Relaxed structures from a DFT study of a vacancy of O in BeO (P63mc)

They can include metastable forms and reference structures, such as a clean host or a free molecule. Learned potentials proposed many of the starting structures, and made any amorphous part.

A periodic cell (Be150O149, charge +2), relaxed in DD-r2SCAN (33.8% exact exchange):
299
Lattice="13.3467 0 0 -6.6734 11.5586 0 0 0 12.998" pbc="T T T"
Be -0.028 1.486 0.003
Be 2.695 1.486 0.003
Be 5.346 1.539 0.002
Be 8.007 1.541 0.002
Be 10.667 1.539 0.002
Be -1.349 3.846 0.018
Be 4.015 3.846 0.018
Be 6.678 3.846 0.002
Be 9.335 3.846 0.002
Be -2.732 6.169 0.003
Be 5.398 6.169 0.003
Be 8.007 6.166 0.002
Be -4.014 8.482 0.003
Be -1.37 8.527 0.003
Be 1.333 8.491 0.018
Be 4.037 8.527 0.003
Be 6.681 8.482 0.003
Be -5.34 10.778 0.003
Be -2.672 10.787 0.002
Be 0.001 10.797 0.002
Be 2.665 10.797 0.002
Be 5.339 10.787 0.002
Be 1.333 3.46 0.135
Be -0.342 6.361 0.135
Be 3.008 6.361 0.135
O -0.001 1.545 1.633
O 2.668 1.545 1.633
O 5.337 1.541 1.637
O 8.007 1.541 1.637
O 10.676 1.541 1.637
O -1.336 3.853 1.643
O 1.333 3.851 1.622
O 4.003 3.853 1.643
O 6.672 3.853 1.637
O 9.341 3.853 1.637
O -2.667 6.163 1.633
O -0.003 6.166 1.622
O 2.67 6.166 1.622
O 5.334 6.163 1.633
O 8.007 6.164 1.636
O -4.005 8.476 1.636
O -1.332 8.474 1.633
O 1.333 8.476 1.643
O 3.999 8.474 1.633
O 6.671 8.476 1.636
O -5.34 10.789 1.636
O -2.67 10.788 1.636
O -0.001 10.788 1.637
O 2.668 10.788 1.637
O 5.337 10.788 1.636
Be 1.333 0.761 2.175
Be 4.011 0.765 2.174
Be 6.675 0.772 2.171
Be 9.339 0.772 2.171
Be 12.002 0.765 2.174
Be -0.032 3.068 2.199
Be 2.698 3.068 2.199
Be 5.351 3.074 2.174
Be 8.007 3.079 2.171
Be 10.662 3.074 2.174
Be -1.363 5.375 2.199
Be 1.333 5.394 2.166
Be 4.03 5.375 2.199
Be 6.681 5.389 2.174
Be 9.332 5.389 2.174
Be -2.679 7.711 2.175
Be 0.002 7.739 2.199
Be 2.665 7.739 2.199
Be 5.345 7.711 2.175
Be 8.007 7.706 2.172
Be -4.006 10.017 2.172
Be -1.336 10.028 2.174
Be 1.333 10.034 2.174
Be 4.003 10.028 2.174
Be 6.672 10.017 2.171
O 1.333 0.771 3.802
O 4.002 0.771 3.802
O 6.672 0.77 3.803
O 9.342 0.77 3.803
O 12.011 0.771 3.802
O 0 3.084 3.809
O 2.667 3.084 3.809
O 5.337 3.083 3.804
O 8.007 3.083 3.803
O 10.676 3.083 3.804
O -1.334 5.395 3.809
O 1.333 5.394 3.788
O 4.001 5.395 3.809
O 6.671 5.395 3.802
O 9.342 5.395 3.802
O -2.67 7.706 3.802
O -0.001 7.704 3.809
O 2.667 7.704 3.809
O 5.337 7.706 3.802
O 8.007 7.706 3.803
O -4.005 10.018 3.803
O -1.336 10.017 3.802
O 1.333 10.017 3.804
O 4.003 10.017 3.802
O 6.672 10.018 3.803
Be -0.002 1.532 4.339
Be 2.669 1.532 4.339
Be 5.34 1.539 4.337
Be 8.007 1.541 4.336
Be 10.674 1.539 4.337
Be -1.344 3.848 4.343
Be 4.011 3.848 4.342
Be 1.333 3.851 4.342
Be 6.675 3.852 4.337
Be 9.338 3.852 4.337
Be -2.679 6.169 4.339
Be -0.003 6.166 4.342
Be 2.669 6.166 4.342
Be 5.346 6.169 4.339
Be 8.007 6.167 4.336
Be -4.008 8.478 4.336
Be -1.344 8.482 4.339
Be 1.333 8.486 4.342
Be 4.01 8.482 4.339
Be 6.675 8.478 4.336
Be -5.34 10.785 4.336
Be -2.672 10.787 4.336
Be -0.002 10.791 4.337
Be 2.669 10.791 4.337
Be 5.339 10.787 4.336
O -0.001 1.54 5.969
O 2.668 1.54 5.969
O 5.337 1.541 5.97
O 8.007 1.541 5.97
O 10.676 1.541 5.97
O -1.338 3.852 5.97
O 1.333 3.86 5.983
O 4.004 3.852 5.97
O 6.672 3.853 5.97
O 9.341 3.853 5.971
O -2.671 6.166 5.969
O 0.005 6.161 5.983
O 2.662 6.161 5.983
O 5.338 6.166 5.969
O 8.007 6.165 5.969
O -4.005 8.476 5.97
O -1.337 8.477 5.969
O 1.333 8.479 5.97
O 4.004 8.477 5.969
O 6.672 8.476 5.97
O -5.34 10.788 5.97
O -2.671 10.788 5.969
O -0.002 10.788 5.97
O 2.668 10.788 5.97
O 5.337 10.788 5.969
Be 1.333 0.766 6.499
Be 4.006 0.768 6.498
Be 6.673 0.771 6.499
Be 9.34 0.772 6.499
Be 12.008 0.768 6.498
Be -0.011 3.074 6.49
Be 2.677 3.074 6.49
Be 5.344 3.078 6.499
Be 8.007 3.081 6.499
Be 10.669 3.078 6.499
Be -1.348 5.39 6.49
Be 1.333 5.394 6.495
Be 4.015 5.39 6.49
Be 6.676 5.393 6.498
Be 9.337 5.393 6.498
Be -2.675 7.708 6.499
Be -0.004 7.718 6.49
Be 2.671 7.718 6.49
Be 5.342 7.708 6.499
Be 8.007 7.706 6.499
Be -4.006 10.017 6.499
Be -1.337 10.022 6.498
Be 1.333 10.026 6.499
Be 4.004 10.022 6.498
Be 6.673 10.017 6.499
O 1.333 0.77 8.138
O 4.004 0.769 8.137
O 6.672 0.771 8.137
O 9.341 0.771 8.137
O 12.01 0.769 8.137
O -0.008 3.074 8.13
O 2.674 3.074 8.13
O 5.338 3.082 8.137
O 8.007 3.082 8.137
O 10.675 3.082 8.137
O -1.346 5.393 8.13
O 4.013 5.393 8.13
O 6.674 5.394 8.137
O 9.34 5.394 8.137
O -2.671 7.706 8.138
O -0.005 7.715 8.13
O 2.672 7.715 8.13
O 5.338 7.706 8.138
O 8.007 7.706 8.137
O -4.006 10.017 8.137
O -1.337 10.019 8.137
O 1.333 10.018 8.137
O 4.003 10.019 8.137
O 6.672 10.017 8.137
O 1.333 5.394 8.219
Be 1.333 3.783 8.612
Be -0.062 6.2 8.612
Be 2.729 6.2 8.612
Be -0.007 1.526 8.66
Be 2.673 1.526 8.66
Be 5.341 1.539 8.663
Be 8.007 1.541 8.663
Be 10.672 1.539 8.663
Be -1.347 3.847 8.657
Be 4.014 3.846 8.657
Be 6.676 3.851 8.663
Be 9.337 3.851 8.663
Be -2.687 6.168 8.66
Be 5.354 6.168 8.66
Be 8.007 6.167 8.661
Be -4.009 8.479 8.662
Be -1.347 8.489 8.66
Be 1.333 8.489 8.657
Be 4.013 8.489 8.66
Be 6.676 8.479 8.662
Be -5.34 10.784 8.662
Be -2.672 10.787 8.661
Be -0.002 10.793 8.663
Be 2.668 10.793 8.663
Be 5.339 10.787 8.661
Be 1.333 5.394 10.217
O -0.001 1.545 10.305
O 2.668 1.545 10.305
O 5.337 1.543 10.303
O 8.007 1.541 10.302
O 10.676 1.543 10.303
O 1.333 3.847 10.29
O -1.331 3.856 10.305
O 3.998 3.856 10.305
O 6.671 3.852 10.303
O 9.343 3.853 10.303
O -2.667 6.163 10.305
O -0.007 6.168 10.29
O 2.673 6.168 10.29
O 5.334 6.163 10.305
O 8.007 6.165 10.301
O -4.004 8.476 10.304
O -1.333 8.474 10.305
O 1.333 8.471 10.305
O 4 8.474 10.305
O 6.671 8.476 10.304
O -5.34 10.789 10.304
O -2.671 10.788 10.301
O 0 10.787 10.303
O 2.667 10.787 10.303
O 5.337 10.788 10.301
Be 1.333 0.765 10.824
Be 4.009 0.767 10.822
Be 6.675 0.772 10.829
Be 9.339 0.772 10.829
Be 12.004 0.767 10.822
Be -0.011 3.077 10.815
Be 2.678 3.077 10.815
Be 5.344 3.078 10.829
Be 8.007 3.079 10.829
Be 10.669 3.078 10.829
Be -1.345 5.388 10.815
Be 4.012 5.388 10.815
Be 6.678 5.39 10.823
Be 9.335 5.39 10.822
Be -2.676 7.709 10.824
Be -0.001 7.717 10.815
Be 2.668 7.717 10.815
Be 5.342 7.709 10.824
Be 8.007 7.706 10.828
Be -4.005 10.018 10.828
Be -1.336 10.025 10.823
Be 1.333 10.026 10.829
Be 4.003 10.025 10.823
Be 6.672 10.018 10.828
O 1.333 0.774 12.473
O 4.009 0.767 12.466
O 6.673 0.772 12.469
O 9.34 0.772 12.469
O 12.004 0.767 12.466
O 0.006 3.087 12.47
O 2.661 3.087 12.47
O 5.33 3.087 12.471
O 8.007 3.081 12.468
O 10.684 3.087 12.471
O -1.329 5.398 12.47
O 3.996 5.398 12.471
O 6.678 5.39 12.466
O 9.335 5.39 12.466
O -2.668 7.704 12.473
O -0.001 7.698 12.471
O 2.668 7.698 12.471
O 5.335 7.704 12.473
O 8.007 7.705 12.47
O -4.004 10.018 12.47
O -1.336 10.025 12.466
O 1.333 10.009 12.471
O 4.002 10.025 12.466
O 6.671 10.018 12.47

A periodic cell (Be150O149, charge +1, net moment 1 μB), relaxed in DD-r2SCAN (33.8% exact exchange):
299
Lattice="13.3467 0 0 -6.6734 11.5586 0 0 0 12.998" pbc="T T T"
Be -0.01 1.517 0.004
Be 2.676 1.517 0.004
Be 5.341 1.54 0.002
Be 8.007 1.541 0.001
Be 10.673 1.54 0.002
Be -1.343 3.849 0.01
Be 4.009 3.849 0.01
Be 6.675 3.851 0.002
Be 9.339 3.851 0.002
Be -2.696 6.169 0.004
Be 5.363 6.169 0.004
Be 8.007 6.166 0.001
Be -4.01 8.479 0.002
Be -1.353 8.496 0.004
Be 1.333 8.484 0.01
Be 4.019 8.496 0.004
Be 6.676 8.479 0.002
Be -5.34 10.783 0.002
Be -2.672 10.788 0.001
Be -0.001 10.792 0.002
Be 2.667 10.792 0.002
Be 5.338 10.788 0.001
Be 1.333 3.694 0.056
Be -0.139 6.244 0.056
Be 2.806 6.245 0.056
O -0.002 1.543 1.636
O 2.669 1.543 1.636
O 5.337 1.541 1.637
O 8.007 1.541 1.637
O 10.676 1.542 1.637
O -1.336 3.853 1.639
O 1.333 3.851 1.628
O 4.003 3.853 1.639
O 6.672 3.853 1.637
O 9.341 3.853 1.637
O -2.67 6.164 1.636
O -0.003 6.166 1.628
O 2.67 6.166 1.628
O 5.336 6.164 1.636
O 8.007 6.164 1.637
O -4.005 8.476 1.637
O -1.335 8.476 1.636
O 1.333 8.476 1.639
O 4.001 8.476 1.636
O 6.672 8.476 1.637
O -5.34 10.789 1.637
O -2.67 10.788 1.637
O -0.001 10.788 1.637
O 2.668 10.788 1.637
O 5.337 10.788 1.637
Be 1.333 0.766 2.171
Be 4.007 0.768 2.17
Be 6.673 0.772 2.169
Be 9.34 0.772 2.169
Be 12.007 0.768 2.17
Be -0.016 3.074 2.18
Be 2.683 3.074 2.18
Be 5.344 3.078 2.171
Be 8.007 3.081 2.169
Be 10.669 3.079 2.171
Be -1.351 5.386 2.18
Be 1.333 5.394 2.16
Be 4.017 5.386 2.18
Be 6.676 5.392 2.17
Be 9.337 5.392 2.17
Be -2.675 7.708 2.171
Be -0.002 7.723 2.18
Be 2.668 7.723 2.18
Be 5.341 7.708 2.171
Be 8.007 7.706 2.169
Be -4.006 10.018 2.169
Be -1.336 10.022 2.17
Be 1.333 10.026 2.17
Be 4.003 10.023 2.17
Be 6.672 10.018 2.169
O 1.333 0.771 3.803
O 4.002 0.771 3.803
O 6.672 0.771 3.804
O 9.342 0.771 3.804
O 12.011 0.771 3.803
O -0.001 3.083 3.803
O 2.668 3.083 3.803
O 5.337 3.083 3.804
O 8.007 3.083 3.804
O 10.676 3.083 3.804
O -1.335 5.394 3.804
O 1.333 5.394 3.791
O 4.002 5.394 3.804
O 6.672 5.394 3.803
O 9.342 5.394 3.803
O -2.67 7.706 3.803
O -0.001 7.705 3.804
O 2.668 7.705 3.804
O 5.337 7.706 3.803
O 8.007 7.706 3.804
O -4.005 10.018 3.804
O -1.336 10.017 3.803
O 1.333 10.018 3.804
O 4.003 10.017 3.803
O 6.672 10.018 3.804
Be -0.002 1.537 4.335
Be 2.668 1.537 4.335
Be 5.339 1.54 4.335
Be 8.007 1.541 4.334
Be 10.675 1.54 4.335
Be -1.34 3.851 4.336
Be 1.333 3.852 4.334
Be 4.006 3.851 4.336
Be 6.674 3.853 4.335
Be 9.34 3.853 4.335
Be -2.675 6.166 4.335
Be -0.002 6.165 4.334
Be 2.669 6.165 4.334
Be 5.341 6.166 4.336
Be 8.007 6.165 4.335
Be -4.007 8.477 4.334
Be -1.34 8.479 4.335
Be 1.333 8.481 4.336
Be 4.006 8.479 4.336
Be 6.674 8.477 4.335
Be -5.34 10.787 4.334
Be -2.671 10.788 4.335
Be -0.002 10.79 4.335
Be 2.669 10.79 4.335
Be 5.338 10.788 4.335
O -0.001 1.541 5.97
O 2.668 1.541 5.97
O 5.337 1.541 5.971
O 8.007 1.541 5.97
O 10.676 1.541 5.971
O -1.336 3.853 5.969
O 1.333 3.855 5.97
O 4.003 3.853 5.97
O 6.672 3.853 5.97
O 9.341 3.853 5.97
O -2.671 6.165 5.97
O 0 6.164 5.97
O 2.667 6.164 5.97
O 5.337 6.165 5.97
O 8.007 6.165 5.97
O -4.005 8.476 5.97
O -1.336 8.476 5.97
O 1.333 8.477 5.97
O 4.003 8.476 5.97
O 6.672 8.476 5.97
O -5.34 10.788 5.97
O -2.671 10.788 5.97
O -0.001 10.788 5.971
O 2.668 10.788 5.971
O 5.337 10.788 5.971
Be 1.333 0.769 6.499
Be 4.004 0.77 6.499
Be 6.673 0.771 6.499
Be 9.341 0.771 6.499
Be 12.009 0.77 6.499
Be -0.005 3.079 6.494
Be 2.671 3.079 6.494
Be 5.34 3.081 6.499
Be 8.007 3.082 6.499
Be 10.673 3.081 6.499
Be -1.34 5.393 6.493
Be 1.333 5.394 6.492
Be 4.007 5.393 6.494
Be 6.674 5.394 6.499
Be 9.34 5.394 6.499
Be -2.672 7.707 6.499
Be -0.003 7.71 6.494
Be 2.669 7.71 6.494
Be 5.339 7.707 6.499
Be 8.007 7.706 6.499
Be -4.006 10.018 6.499
Be -1.336 10.019 6.499
Be 1.333 10.021 6.499
Be 4.003 10.019 6.499
Be 6.672 10.017 6.499
O 1.333 0.771 8.138
O 4.003 0.771 8.137
O 6.672 0.771 8.137
O 9.342 0.771 8.137
O 12.011 0.771 8.137
O -0.002 3.081 8.135
O 2.669 3.081 8.135
O 5.337 3.083 8.137
O 8.007 3.083 8.137
O 10.676 3.083 8.137
O -1.337 5.394 8.135
O 1.333 5.394 8.146
O 4.004 5.394 8.135
O 6.672 5.394 8.137
O 9.341 5.394 8.137
O -2.671 7.706 8.137
O -0.002 7.707 8.135
O 2.669 7.707 8.135
O 5.337 7.706 8.138
O 8.007 7.706 8.137
O -4.005 10.018 8.137
O -1.336 10.018 8.137
O 1.333 10.017 8.137
O 4.003 10.017 8.137
O 6.672 10.017 8.137
Be 1.333 3.835 8.634
Be -0.017 6.174 8.634
Be 2.683 6.174 8.634
Be -0.003 1.536 8.662
Be 2.669 1.536 8.662
Be 5.339 1.54 8.664
Be 8.007 1.541 8.665
Be 10.675 1.54 8.664
Be -1.341 3.85 8.66
Be 4.007 3.851 8.66
Be 6.674 3.852 8.664
Be 9.34 3.852 8.664
Be -2.676 6.166 8.662
Be 5.343 6.166 8.662
Be 8.007 6.166 8.664
Be -4.007 8.477 8.664
Be -1.34 8.48 8.662
Be 1.333 8.482 8.66
Be 4.007 8.48 8.662
Be 6.674 8.477 8.664
Be -5.34 10.786 8.664
Be -2.671 10.788 8.664
Be -0.002 10.79 8.664
Be 2.668 10.79 8.664
Be 5.338 10.788 8.664
O -0.001 1.545 10.305
O 2.667 1.545 10.305
O 5.337 1.542 10.304
O 8.007 1.541 10.303
O 10.676 1.542 10.304
O -1.334 3.854 10.305
O 1.333 3.856 10.303
O 4 3.854 10.305
O 6.671 3.853 10.304
O 9.342 3.853 10.304
O -2.667 6.163 10.305
O 0.001 6.163 10.303
O 2.665 6.163 10.303
O 5.334 6.164 10.305
O 8.007 6.165 10.303
O -4.005 8.476 10.304
O -1.333 8.474 10.304
O 1.333 8.474 10.304
O 4 8.474 10.305
O 6.671 8.476 10.303
O -5.34 10.789 10.304
O -2.671 10.788 10.303
O -0.001 10.787 10.304
O 2.668 10.787 10.303
O 5.337 10.788 10.303
Be 1.333 5.394 10.6
Be 1.333 0.768 10.829
Be 4.006 0.769 10.828
Be 6.673 0.771 10.831
Be 9.34 0.771 10.831
Be 12.008 0.769 10.828
Be -0.01 3.078 10.825
Be 2.677 3.078 10.825
Be 5.342 3.08 10.831
Be 8.007 3.081 10.831
Be 10.671 3.08 10.831
Be -1.344 5.389 10.825
Be 4.011 5.389 10.825
Be 6.675 5.393 10.828
Be 9.338 5.393 10.828
Be -2.673 7.707 10.829
Be -0.001 7.716 10.825
Be 2.667 7.716 10.825
Be 5.34 7.707 10.829
Be 8.007 7.706 10.831
Be -4.006 10.018 10.831
Be -1.336 10.021 10.828
Be 1.333 10.023 10.83
Be 4.003 10.021 10.828
Be 6.672 10.018 10.831
O 1.333 0.772 12.471
O 4.004 0.771 12.468
O 6.672 0.771 12.469
O 9.341 0.771 12.469
O 12.01 0.771 12.468
O 0.004 3.087 12.47
O 2.663 3.087 12.47
O 5.333 3.085 12.47
O 8.007 3.082 12.469
O 10.681 3.085 12.47
O -1.329 5.396 12.47
O 3.996 5.396 12.47
O 6.673 5.393 12.468
O 9.341 5.393 12.468
O -2.67 7.705 12.471
O 0 7.699 12.47
O 2.666 7.699 12.47
O 5.336 7.705 12.471
O 8.007 7.705 12.469
O -4.005 10.018 12.469
O -1.336 10.018 12.468
O 1.333 10.012 12.47
O 4.002 10.019 12.468
O 6.672 10.018 12.469

A periodic cell (Be150O149), relaxed in DD-r2SCAN (33.8% exact exchange):
299
Lattice="13.3467 0 0 -6.6734 11.5586 0 0 0 12.998" pbc="T T T"
Be 0.002 1.545 0.001
Be 2.665 1.545 0.001
Be 5.337 1.542 0
Be 8.007 1.541 0
Be 10.677 1.542 0
Be -1.332 3.855 0
Be 3.999 3.855 0
Be 6.671 3.853 0
Be 9.342 3.853 0
Be -2.666 6.166 0.001
Be 5.333 6.166 0.001
Be 8.007 6.165 0
Be -4.005 8.476 0
Be -1.335 8.472 0.001
Be 1.333 8.472 0
Be 4.001 8.472 0.001
Be 6.672 8.476 0
Be -5.34 10.789 0
Be -2.671 10.788 0
Be -0.001 10.787 0
Be 2.668 10.787 0
Be 5.337 10.788 0
O -0.001 1.542 1.637
O 2.668 1.542 1.637
O 5.337 1.541 1.637
O 8.007 1.541 1.637
O 10.676 1.541 1.637
O -1.336 3.853 1.637
O 1.333 3.856 1.626
O 4.003 3.853 1.637
O 6.672 3.853 1.637
O 9.341 3.853 1.637
O -2.67 6.165 1.637
O 0.001 6.163 1.626
O 2.665 6.163 1.626
O 5.336 6.165 1.637
O 8.007 6.165 1.637
O -4.005 8.476 1.637
O -1.335 8.476 1.637
O 1.333 8.477 1.637
O 4.002 8.476 1.637
O 6.672 8.476 1.637
O -5.34 10.788 1.637
O -2.671 10.788 1.637
O -0.001 10.788 1.638
O 2.668 10.788 1.638
O 5.337 10.788 1.637
Be 1.333 5.394 2.15
Be 1.333 0.771 2.167
Be 4.003 0.771 2.166
Be 6.672 0.771 2.167
Be 9.341 0.771 2.167
Be 12.011 0.771 2.166
Be -0.001 3.084 2.162
Be 2.668 3.084 2.162
Be 5.337 3.082 2.166
Be 8.007 3.082 2.167
Be 10.676 3.082 2.166
Be -1.334 5.394 2.162
Be 4.001 5.394 2.162
Be 6.672 5.394 2.166
Be 9.342 5.394 2.166
Be -2.67 7.706 2.167
Be 0 7.705 2.162
Be 2.667 7.705 2.162
Be 5.337 7.706 2.167
Be 8.007 7.706 2.167
Be -4.005 10.018 2.167
Be -1.336 10.017 2.166
Be 1.333 10.017 2.166
Be 4.002 10.017 2.166
Be 6.672 10.018 2.167
O 1.333 0.771 3.804
O 4.002 0.771 3.804
O 6.672 0.771 3.804
O 9.341 0.77 3.804
O 12.011 0.771 3.804
O 0 3.083 3.801
O 2.667 3.083 3.801
O 5.337 3.083 3.804
O 8.007 3.082 3.804
O 10.676 3.083 3.804
O -1.335 5.395 3.801
O 1.333 5.394 3.797
O 4.002 5.395 3.801
O 6.672 5.394 3.804
O 9.342 5.394 3.804
O -2.671 7.706 3.804
O -0.001 7.705 3.801
O 2.668 7.705 3.801
O 5.337 7.706 3.804
O 8.007 7.706 3.804
O -4.005 10.018 3.804
O -1.336 10.017 3.804
O 1.333 10.017 3.804
O 4.003 10.017 3.804
O 6.672 10.018 3.804
Be -0.001 1.542 4.332
Be 2.668 1.542 4.332
Be 5.337 1.541 4.333
Be 8.007 1.541 4.333
Be 10.676 1.541 4.333
Be -1.335 3.854 4.331
Be 1.333 3.855 4.329
Be 4.002 3.854 4.331
Be 6.672 3.853 4.333
Be 9.342 3.853 4.333
Be -2.67 6.165 4.332
Be 0 6.164 4.329
Be 2.666 6.164 4.329
Be 5.336 6.165 4.332
Be 8.007 6.165 4.333
Be -4.005 8.476 4.333
Be -1.335 8.476 4.332
Be 1.333 8.475 4.331
Be 4.002 8.476 4.332
Be 6.672 8.476 4.333
Be -5.34 10.788 4.333
Be -2.671 10.788 4.333
Be -0.001 10.788 4.333
Be 2.668 10.788 4.333
Be 5.337 10.788 4.333
O -0.001 1.542 5.97
O 2.668 1.542 5.97
O 5.337 1.541 5.97
O 8.007 1.541 5.97
O 10.676 1.541 5.97
O -1.335 3.853 5.97
O 1.333 3.854 5.969
O 4.002 3.853 5.97
O 6.672 3.853 5.97
O 9.342 3.853 5.97
O -2.67 6.165 5.97
O -0.001 6.164 5.969
O 2.667 6.164 5.969
O 5.336 6.164 5.97
O 8.007 6.165 5.97
O -4.005 8.476 5.97
O -1.335 8.476 5.97
O 1.333 8.476 5.97
O 4.002 8.476 5.97
O 6.672 8.476 5.97
O -5.34 10.788 5.97
O -2.671 10.788 5.97
O -0.001 10.788 5.97
O 2.668 10.788 5.97
O 5.337 10.788 5.97
Be 1.333 0.771 6.499
Be 4.002 0.771 6.499
Be 6.672 0.771 6.499
Be 9.341 0.771 6.499
Be 12.011 0.771 6.499
Be -0.001 3.083 6.499
Be 2.667 3.083 6.499
Be 5.337 3.083 6.499
Be 8.007 3.083 6.499
Be 10.677 3.083 6.499
Be -1.335 5.394 6.499
Be 1.333 5.394 6.498
Be 4.001 5.394 6.499
Be 6.672 5.394 6.499
Be 9.342 5.394 6.499
Be -2.67 7.706 6.499
Be -0.001 7.705 6.499
Be 2.668 7.705 6.499
Be 5.337 7.706 6.499
Be 8.007 7.706 6.499
Be -4.005 10.018 6.499
Be -1.336 10.017 6.499
Be 1.333 10.017 6.499
Be 4.002 10.017 6.499
Be 6.672 10.018 6.499
O 1.333 0.771 8.137
O 4.002 0.771 8.137
O 6.672 0.771 8.137
O 9.341 0.771 8.137
O 12.011 0.771 8.137
O 0 3.084 8.138
O 2.667 3.084 8.138
O 5.337 3.083 8.136
O 8.007 3.083 8.137
O 10.677 3.083 8.136
O -1.334 5.395 8.138
O 1.333 5.394 8.136
O 4.001 5.395 8.138
O 6.671 5.394 8.137
O 9.342 5.394 8.137
O -2.67 7.706 8.137
O -0.001 7.704 8.138
O 2.667 7.704 8.138
O 5.337 7.706 8.137
O 8.007 7.706 8.137
O -4.005 10.018 8.137
O -1.336 10.017 8.137
O 1.333 10.017 8.136
O 4.003 10.017 8.137
O 6.672 10.018 8.137
Be -0.001 1.542 8.667
Be 2.668 1.542 8.667
Be 5.337 1.541 8.666
Be 8.007 1.541 8.666
Be 10.676 1.541 8.666
Be -1.336 3.853 8.666
Be 1.333 3.857 8.669
Be 4.002 3.853 8.666
Be 6.672 3.853 8.666
Be 9.342 3.853 8.666
Be -2.669 6.165 8.667
Be 0.002 6.163 8.669
Be 2.664 6.163 8.669
Be 5.336 6.165 8.667
Be 8.007 6.165 8.666
Be -4.005 8.476 8.666
Be -1.335 8.476 8.667
Be 1.333 8.476 8.666
Be 4.002 8.475 8.667
Be 6.672 8.476 8.666
Be -5.34 10.789 8.666
Be -2.671 10.788 8.666
Be -0.001 10.788 8.666
Be 2.668 10.788 8.666
Be 5.337 10.788 8.666
O -0.001 1.544 10.304
O 2.667 1.544 10.304
O 5.337 1.541 10.303
O 8.007 1.541 10.303
O 10.676 1.541 10.303
O -1.336 3.853 10.303
O 1.333 3.861 10.313
O 4.003 3.853 10.303
O 6.672 3.853 10.303
O 9.342 3.853 10.303
O -2.668 6.164 10.304
O 0.005 6.161 10.313
O 2.661 6.161 10.313
O 5.335 6.164 10.304
O 8.007 6.165 10.303
O -4.005 8.476 10.303
O -1.334 8.475 10.304
O 1.333 8.477 10.303
O 4.001 8.475 10.304
O 6.671 8.476 10.303
O -5.34 10.789 10.303
O -2.67 10.788 10.303
O -0.001 10.788 10.303
O 2.668 10.788 10.303
O 5.337 10.788 10.303
Be 1.333 0.772 10.832
Be 4.002 0.772 10.832
Be 6.672 0.771 10.832
Be 9.341 0.771 10.832
Be 12.011 0.772 10.832
Be -0.001 3.087 10.835
Be 2.668 3.087 10.835
Be 5.337 3.083 10.832
Be 8.007 3.083 10.832
Be 10.676 3.083 10.832
Be -1.332 5.392 10.835
Be 3.999 5.392 10.835
Be 6.671 5.394 10.832
Be 9.343 5.394 10.832
Be -2.669 7.705 10.832
Be 0.002 7.704 10.835
Be 2.664 7.704 10.835
Be 5.336 7.705 10.832
Be 8.007 7.706 10.832
Be -4.005 10.018 10.832
Be -1.335 10.017 10.832
Be 1.333 10.017 10.832
Be 4.002 10.017 10.832
Be 6.672 10.018 10.832
Be 1.333 5.394 10.87
O 1.333 0.772 12.469
O 4.001 0.773 12.469
O 6.672 0.77 12.469
O 9.342 0.77 12.469
O 12.012 0.773 12.469
O 0.003 3.091 12.469
O 2.664 3.091 12.469
O 5.336 3.083 12.469
O 8.007 3.083 12.469
O 10.678 3.084 12.469
O -1.327 5.394 12.469
O 3.993 5.394 12.469
O 6.67 5.395 12.469
O 9.344 5.395 12.469
O -2.67 7.705 12.469
O 0.004 7.698 12.469
O 2.663 7.698 12.469
O 5.336 7.705 12.469
O 8.007 7.706 12.469
O -4.005 10.018 12.469
O -1.335 10.015 12.469
O 1.333 10.016 12.469
O 4.002 10.015 12.469
O 6.672 10.018 12.469
Be 1.333 3.889 12.983
Be 0.03 6.147 12.983
Be 2.637 6.147 12.983
